Relaxed surfaces of Co18Ge3Au20 (P-3)

Miller indices refer to the conventional cell with roughly a = 5.0 Å, c = 27.6 Å. A slab's termination, or an adsorbate's site, needn't be the most stable one. Unless it was free, the lattice is the bulk crystal's, which may come from another functional.

A (0001) slab with C added as an adsorbate (40 Au, 1 C, 36 Co and 6 Ge atoms, net moment 64.7 μB), relaxed in r2SCAN with the first 70 atoms held:
83
Lattice="4.9926 0 0 0 8.6474 0 0 0 39.4328" pbc="T T F"
Au 1.666 0.004 5.847
Au 4.158 1.441 5.846
Au 1.667 2.879 5.847
Au 4.162 4.327 5.846
Au 1.661 5.764 5.845
Au 4.164 7.203 5.848
Au 0.803 1.443 8.313
Au 3.346 2.908 8.313
Au 0.847 4.297 8.313
Au 3.299 5.766 8.313
Au 0.85 7.231 8.313
Au 3.344 8.621 8.314
Au 2.496 1.441 10.593
Au 0 5.765 10.593
Au 0 0 10.836
Au 2.496 4.324 10.836
Au 0 2.882 10.86
Au 2.496 7.206 10.86
Co 0.001 1.429 13.182
Ge 2.496 1.441 13.17
Co 1.258 3.61 13.182
Co 3.733 3.609 13.182
Ge 0 5.765 13.17
Co 2.497 5.753 13.182
Co 1.237 7.932 13.182
Co 3.755 7.934 13.182
Co 1.226 0.708 15.232
Co 3.767 0.708 15.232
Co 0 2.882 15.234
Co 2.496 2.908 15.232
Co 1.27 5.032 15.232
Co 3.722 5.031 15.232
Co 0 7.232 15.232
Co 2.496 7.206 15.234
Co 0 0 17.241
Co 2.496 0 17.241
Co 1.248 2.162 17.241
Co 3.744 2.162 17.241
Co 0 4.324 17.241
Co 2.496 4.324 17.241
Co 1.248 6.486 17.241
Co 3.744 6.486 17.241
Co 0 1.416 19.25
Co 2.496 1.441 19.248
Co 1.27 3.616 19.25
Co 3.722 3.616 19.25
Co 2.496 5.739 19.25
Co 0 5.765 19.248
Co 1.226 7.939 19.25
Co 3.766 7.94 19.25
Co 1.238 0.714 21.3
Co 3.755 0.715 21.3
Ge 0 2.882 21.312
Co 2.496 2.895 21.3
Co 1.259 5.039 21.3
Co 3.734 5.038 21.3
Ge 2.496 7.206 21.312
Co 4.992 7.218 21.3
Au 0 0 23.646
Au 2.496 1.441 23.622
Au 2.496 4.324 23.646
Au 0 5.765 23.622
Au 0 2.882 23.889
Au 2.496 7.206 23.889
Au 1.649 0.025 26.181
Au 4.146 1.416 26.181
Au 1.693 2.883 26.181
Au 4.146 4.349 26.181
Au 1.65 5.74 26.181
Au 4.19 7.206 26.181
Au 0.822 1.403 28.569
Au 0.798 4.325 28.594
Au 3.332 8.594 28.585
Au 3.304 2.844 28.664
Au 3.288 5.724 28.707
Au 0.83 7.207 28.689
C 3.355 2.895 30.849
Au 0.316 2.397 31.193
Ge 2.843 4.701 31.156
Ge 0.962 7.859 31.166
Au 2.677 1.05 31.342
Au 0.452 5.191 31.431
Au 3.509 7.154 31.524

A (0001) slab (40 Au, 36 Co and 6 Ge atoms, net moment 64.7 μB), relaxed in r2SCAN with the first 70 atoms held:
82
Lattice="4.9926 0 0 0 8.6474 0 0 0 39.4328" pbc="T T F"
Au 1.666 0.004 5.847
Au 4.158 1.441 5.846
Au 1.667 2.879 5.847
Au 4.162 4.327 5.846
Au 1.661 5.764 5.845
Au 4.164 7.203 5.848
Au 0.803 1.443 8.313
Au 3.346 2.908 8.313
Au 0.847 4.297 8.313
Au 3.299 5.766 8.313
Au 0.85 7.231 8.313
Au 3.344 8.621 8.314
Au 2.496 1.441 10.593
Au 0 5.765 10.593
Au 0 0 10.836
Au 2.496 4.324 10.836
Au 0 2.882 10.86
Au 2.496 7.206 10.86
Co 0.001 1.429 13.182
Ge 2.496 1.441 13.17
Co 1.258 3.61 13.182
Co 3.733 3.609 13.182
Ge 0 5.765 13.17
Co 2.497 5.753 13.182
Co 1.237 7.932 13.182
Co 3.755 7.934 13.182
Co 1.226 0.708 15.232
Co 3.767 0.708 15.232
Co 0 2.882 15.234
Co 2.496 2.908 15.232
Co 1.27 5.032 15.232
Co 3.722 5.031 15.232
Co 0 7.232 15.232
Co 2.496 7.206 15.234
Co 0 0 17.241
Co 2.496 0 17.241
Co 1.248 2.162 17.241
Co 3.744 2.162 17.241
Co 0 4.324 17.241
Co 2.496 4.324 17.241
Co 1.248 6.486 17.241
Co 3.744 6.486 17.241
Co 0 1.416 19.25
Co 2.496 1.441 19.248
Co 1.27 3.616 19.25
Co 3.722 3.616 19.25
Co 2.496 5.739 19.25
Co 0 5.765 19.248
Co 1.226 7.939 19.25
Co 3.766 7.94 19.25
Co 1.238 0.714 21.3
Co 3.755 0.715 21.3
Ge 0 2.882 21.312
Co 2.496 2.895 21.3
Co 1.259 5.039 21.3
Co 3.734 5.038 21.3
Ge 2.496 7.206 21.312
Co 4.992 7.218 21.3
Au 0 0 23.646
Au 2.496 1.441 23.622
Au 2.496 4.324 23.646
Au 0 5.765 23.622
Au 0 2.882 23.889
Au 2.496 7.206 23.889
Au 1.649 0.025 26.181
Au 4.146 1.416 26.181
Au 1.693 2.883 26.181
Au 4.146 4.349 26.181
Au 1.65 5.74 26.181
Au 4.19 7.206 26.181
Au 0.817 1.405 28.597
Au 0.838 4.313 28.565
Au 3.354 8.599 28.565
Au 3.3 2.876 28.666
Au 3.355 5.727 28.68
Au 0.862 7.202 28.712
Au 2.581 1.326 31.002
Au 0.112 2.711 31.028
Ge 3.362 4.557 31.112
Ge 0.914 8.07 31.225
Au 0.948 5.448 31.33
Au 3.469 7.218 31.318

A (0001) slab with CH3 added as an adsorbate (40 Au, 1 C, 36 Co, 6 Ge and 3 H atoms, net moment 64.6 μB), relaxed in r2SCAN with the first 70 atoms held:
86
Lattice="4.9926 0 0 0 8.6474 0 0 0 39.4328" pbc="T T F"
Au 1.666 0.004 5.847
Au 4.158 1.441 5.846
Au 1.667 2.879 5.847
Au 4.162 4.327 5.846
Au 1.661 5.764 5.845
Au 4.164 7.203 5.848
Au 0.803 1.443 8.313
Au 3.346 2.908 8.313
Au 0.847 4.297 8.313
Au 3.299 5.766 8.313
Au 0.85 7.231 8.313
Au 3.344 8.621 8.314
Au 2.496 1.441 10.593
Au 0 5.765 10.593
Au 0 0 10.836
Au 2.496 4.324 10.836
Au 0 2.882 10.86
Au 2.496 7.206 10.86
Co 0.001 1.429 13.182
Ge 2.496 1.441 13.17
Co 1.258 3.61 13.182
Co 3.733 3.609 13.182
Ge 0 5.765 13.17
Co 2.497 5.753 13.182
Co 1.237 7.932 13.182
Co 3.755 7.934 13.182
Co 1.226 0.708 15.232
Co 3.767 0.708 15.232
Co 0 2.882 15.234
Co 2.496 2.908 15.232
Co 1.27 5.032 15.232
Co 3.722 5.031 15.232
Co 0 7.232 15.232
Co 2.496 7.206 15.234
Co 0 0 17.241
Co 2.496 0 17.241
Co 1.248 2.162 17.241
Co 3.744 2.162 17.241
Co 0 4.324 17.241
Co 2.496 4.324 17.241
Co 1.248 6.486 17.241
Co 3.744 6.486 17.241
Co 0 1.416 19.25
Co 2.496 1.441 19.248
Co 1.27 3.616 19.25
Co 3.722 3.616 19.25
Co 2.496 5.739 19.25
Co 0 5.765 19.248
Co 1.226 7.939 19.25
Co 3.766 7.94 19.25
Co 1.238 0.714 21.3
Co 3.755 0.715 21.3
Ge 0 2.882 21.312
Co 2.496 2.895 21.3
Co 1.259 5.039 21.3
Co 3.734 5.038 21.3
Ge 2.496 7.206 21.312
Co 4.992 7.218 21.3
Au 0 0 23.646
Au 2.496 1.441 23.622
Au 2.496 4.324 23.646
Au 0 5.765 23.622
Au 0 2.882 23.889
Au 2.496 7.206 23.889
Au 1.649 0.025 26.181
Au 4.146 1.416 26.181
Au 1.693 2.883 26.181
Au 4.146 4.349 26.181
Au 1.65 5.74 26.181
Au 4.19 7.206 26.181
Au 3.309 0.022 28.548
Au 3.335 2.894 28.606
Au 0.845 4.29 28.571
Au 3.311 5.751 28.619
Au 0.852 1.455 28.737
Au 0.809 7.228 28.714
Au 3.93 1.372 31.025
Au 0.11 5.506 31.027
Au 2.828 7.283 31.065
Au 1.906 3.33 31.172
Ge 0.41 8.023 31.278
Ge 4.324 3.494 32.203
C 4.357 3.482 34.169
H 3.865 2.585 34.54
H 0.397 3.514 34.512
H 3.832 4.367 34.527

A (0001) slab (40 Au, 36 Co and 6 Ge atoms, net moment 64.6 μB), relaxed in r2SCAN with the first 70 atoms held:
82
Lattice="4.9926 0 0 0 8.6474 0 0 0 39.4328" pbc="T T F"
Au 1.666 0.004 5.847
Au 4.158 1.441 5.846
Au 1.667 2.879 5.847
Au 4.162 4.327 5.846
Au 1.661 5.764 5.845
Au 4.164 7.203 5.848
Au 0.803 1.443 8.313
Au 3.346 2.908 8.313
Au 0.847 4.297 8.313
Au 3.299 5.766 8.313
Au 0.85 7.231 8.313
Au 3.344 8.621 8.314
Au 2.496 1.441 10.593
Au 0 5.765 10.593
Au 0 0 10.836
Au 2.496 4.324 10.836
Au 0 2.882 10.86
Au 2.496 7.206 10.86
Co 0.001 1.429 13.182
Ge 2.496 1.441 13.17
Co 1.258 3.61 13.182
Co 3.733 3.609 13.182
Ge 0 5.765 13.17
Co 2.497 5.753 13.182
Co 1.237 7.932 13.182
Co 3.755 7.934 13.182
Co 1.226 0.708 15.232
Co 3.767 0.708 15.232
Co 0 2.882 15.234
Co 2.496 2.908 15.232
Co 1.27 5.032 15.232
Co 3.722 5.031 15.232
Co 0 7.232 15.232
Co 2.496 7.206 15.234
Co 0 0 17.241
Co 2.496 0 17.241
Co 1.248 2.162 17.241
Co 3.744 2.162 17.241
Co 0 4.324 17.241
Co 2.496 4.324 17.241
Co 1.248 6.486 17.241
Co 3.744 6.486 17.241
Co 0 1.416 19.25
Co 2.496 1.441 19.248
Co 1.27 3.616 19.25
Co 3.722 3.616 19.25
Co 2.496 5.739 19.25
Co 0 5.765 19.248
Co 1.226 7.939 19.25
Co 3.766 7.94 19.25
Co 1.238 0.714 21.3
Co 3.755 0.715 21.3
Ge 0 2.882 21.312
Co 2.496 2.895 21.3
Co 1.259 5.039 21.3
Co 3.734 5.038 21.3
Ge 2.496 7.206 21.312
Co 4.992 7.218 21.3
Au 0 0 23.646
Au 2.496 1.441 23.622
Au 2.496 4.324 23.646
Au 0 5.765 23.622
Au 0 2.882 23.889
Au 2.496 7.206 23.889
Au 1.649 0.025 26.181
Au 4.146 1.416 26.181
Au 1.693 2.883 26.181
Au 4.146 4.349 26.181
Au 1.65 5.74 26.181
Au 4.19 7.206 26.181
Au 0.857 4.291 28.547
Au 3.307 8.64 28.529
Au 3.363 2.88 28.636
Au 3.314 5.731 28.626
Au 0.858 1.435 28.712
Au 0.81 7.229 28.704
Au 3.929 1.27 31.013
Au 1.704 3.075 31.048
Au 0.118 5.428 31
Au 2.843 7.215 31.052
Ge 0.441 7.945 31.282
Ge 4.038 3.49 32.061
